Triclinic Cu4Ge2S2Te3Se from first principles

This crystal was modelled from Cu2GeSSe2 (Imm2; itself a constructed crystal) by replacing 75% of the Se by Te in an ordered pattern.

VASP relaxed the cell in r2SCAN, with PBE PAW potentials (S, Cu, Ge_d, Se, Te), a 500 eV cutoff, Gaussian smearing of 0.1 eV. A copy was also relaxed with PBEsol (GPAW) and the machine-learned potential PET-OMat-S.

Computing times, on virtual CPUs of a shared Intel Xeon server
Method | k-points | One run
r2SCAN (VASP) | 5×5×5 | not given
r2SCAN (GPAW) | 5×5×5 | 7.4 min on 8 CPUs
PBEsol (GPAW) | 5×5×5 | 2.8 min on 8 CPUs
rMS-RPBEl (VASP) | 5×5×5 | not given
PET-OMat-S | n/a | under 1 s on 1 CPU
One run is the wall time to compute the 12-atom cell from scratch, at fixed geometry with those k-points, plus any analysis of its bands, orbitals and charges, which differs between methods.

The formation energy's elemental references include the S8 molecule. The density of states is a broadened average over interpolated bands, and can be 20% or more from the value at the Fermi level itself.

The crystal is triclinic (P1). Its primitive cell in fractional coordinates:
a, b, c = 6.897, 6.895, 6.956 Å; α, β, γ = 98.15°, 60.3°, 106.61°
S 0.6166 0.8706 0.9987
S 0.126 0.3809 0.0078
Cu 0.8615 0.5175 0.3027
Cu 0.3346 0.9858 0.3016
Cu 0.6691 0.9885 0.682
Cu 0.1592 0.4917 0.7015
Ge 0.9814 0.0099 0.0151
Ge 0.4885 0.5119 0.0001
Te 0.2941 0.8726 0.6603
Te 0.802 0.374 0.6544
Te 0.4602 0.37 0.3407
Se 0.9555 0.8778 0.3349

At 0 K, PET-OMat-S finds no imaginary vibration at the zone centre. Its r2SCAN energy of mixing from Cu2GeSSe2 and Cu2GeSTe2 in the Imm2 structure is +8 meV/atom.

Property | r2SCAN | PBEsol | PET-OMat-S
Formation energy (eV/atom) | −0.207 | −0.164 | −0.169
Volume per atom (Å³) | 22.94 | 22.49 | 23.55
Bulk modulus (GPa) | n/a | n/a | 56
Density of states within 0.4 eV of E_F (states/eV per atom) | 0.30 | 0.31 | n/a

It has no band gap in r2SCAN, and the states at the Fermi level are mainly Cu d and Te p.